Relaxed structures: F-43m CdTe(100) on Pa-3 MgSe2(100)

2 cells of CdTe(100) on 1 of MgSe2(100), with [001] along [010]; the film is strained by −1.3% and −1.3% in the plane and +2.0% along its normal. The learned potential PET-MAD placed the film on the substrate, for up to three pairs of terminations. DFT then relaxed up to 6 Å on each side of the interface, with the rest of the substrate held and the rest of the film rigid, and the same atoms of each slab alone.

The strained slab of F-43m CdTe(100) alone (14 Cd and 14 Te atoms), relaxed in r2SCAN+rVV10:
28
Lattice="6.4411 0 0 0 6.4411 0 0 0 33.6" pbc="T T F"
Cd 1.642 5.443 6.719
Te 6.232 0.863 6.767
Te 3.502 3.588 6.756
Cd 1.654 2.226 8.471
Cd 4.869 5.441 8.466
Te 3.25 0.602 10.147
Te 0.047 3.844 10.146
Cd 4.864 2.227 11.802
Cd 1.643 5.448 11.802
Te 0.033 0.617 13.467
Te 3.253 3.837 13.467
Cd 1.643 2.227 15.132
Cd 4.864 5.448 15.132
Te 3.253 0.617 16.797
Te 0.033 3.837 16.797
Cd 4.864 2.227 18.461
Cd 1.643 5.448 18.461
Te 0.033 0.617 20.126
Te 3.253 3.837 20.126
Cd 1.643 2.227 21.791
Cd 4.864 5.448 21.791
Te 3.255 0.604 23.451
Te 0.019 3.84 23.451
Cd 4.854 2.227 25.129
Cd 1.633 5.447 25.129
Te 0.273 0.864 26.837
Te 2.999 3.592 26.838
Cd 4.851 5.455 26.881

The interface (14 Cd, 12 Mg, 24 Se and 14 Te atoms), relaxed in r2SCAN+rVV10:
64
Lattice="6.4411 0 0 0 6.4411 0 0 0 56" pbc="T T F"
Se 5.731 0.814 6.646
Se 3.928 4.031 6.642
Mg 3.337 0.027 7.572
Mg 6.322 3.251 7.572
Se 2.534 2.607 7.963
Se 0.686 5.831 7.966
Se 5.732 2.509 9.997
Se 3.929 5.727 9.998
Mg 3.185 3.2 10.589
Mg 0.034 6.424 10.592
Se 2.534 0.686 11.317
Se 0.686 3.907 11.317
Se 5.755 0.686 13.165
Se 3.907 3.907 13.165
Mg 3.22 0 13.851
Mg 0 3.22 13.851
Se 2.534 2.534 14.537
Se 0.686 5.755 14.537
Se 5.755 2.534 16.386
Se 3.907 5.755 16.386
Mg 0 0 17.072
Mg 3.22 3.22 17.072
Se 2.534 0.686 17.758
Se 0.686 3.907 17.758
Se 5.749 0.695 19.581
Se 3.905 3.911 19.607
Mg 3.241 0.02 20.31
Mg 6.425 3.196 20.301
Se 0.705 5.725 20.882
Se 2.53 2.555 20.997
Se 5.724 2.555 22.9
Se 3.87 5.804 22.851
Mg 0.069 0.024 23.292
Mg 3.218 3.206 23.543
Se 2.477 0.723 24.234
Se 0.685 3.984 24.206
Te 3.547 3.996 26.227
Cd 6.194 3.883 26.808
Cd 3.097 1.881 27.9
Te 4.49 6.299 29.028
Te 0.948 3.209 29.19
Cd 2.592 5.073 30.7
Cd 5.631 1.651 30.802
Te 0.926 0.142 32.409
Te 4.147 3.363 32.409
Cd 2.536 1.752 34.073
Cd 5.757 4.973 34.073
Te 4.147 0.142 35.738
Te 0.926 3.363 35.738
Cd 5.757 1.752 37.403
Cd 2.536 4.973 37.403
Te 0.926 0.142 39.068
Te 4.147 3.363 39.068
Cd 2.536 1.752 40.732
Cd 5.757 4.973 40.732
Te 4.147 0.142 42.397
Te 0.926 3.363 42.397
Cd 5.739 1.738 44.057
Cd 2.547 4.995 44.056
Te 0.929 0.15 45.739
Te 4.147 3.372 45.733
Cd 2.134 2.179 47.293
Cd 6.17 4.574 47.302
Te 0.884 3.32 49.373

The strained slab of F-43m CdTe(100) alone (14 Cd and 14 Te atoms), relaxed in r2SCAN+rVV10:
28
Lattice="6.4411 0 0 0 6.4411 0 0 0 38.4" pbc="T T F"
Te 4.162 3.332 7.232
Cd 2.946 2.158 9.303
Cd 5.338 4.547 9.301
Te 4.145 0.13 10.876
Te 0.925 3.353 10.877
Cd 5.772 1.724 12.548
Cd 2.525 4.974 12.55
Te 0.927 0.128 14.206
Te 4.147 3.349 14.206
Cd 2.537 1.739 15.871
Cd 5.758 4.959 15.871
Te 4.147 0.128 17.535
Te 0.927 3.349 17.535
Cd 5.758 1.739 19.2
Cd 2.537 4.959 19.2
Te 0.927 0.128 20.865
Te 4.147 3.349 20.865
Cd 2.537 1.739 22.53
Cd 5.758 4.959 22.53
Te 4.147 0.128 24.194
Te 0.927 3.349 24.194
Cd 5.74 1.724 25.854
Cd 2.547 4.981 25.854
Te 0.929 0.136 27.537
Te 4.148 3.358 27.53
Cd 2.134 2.165 29.091
Cd 6.171 4.56 29.099
Te 0.884 3.306 31.171
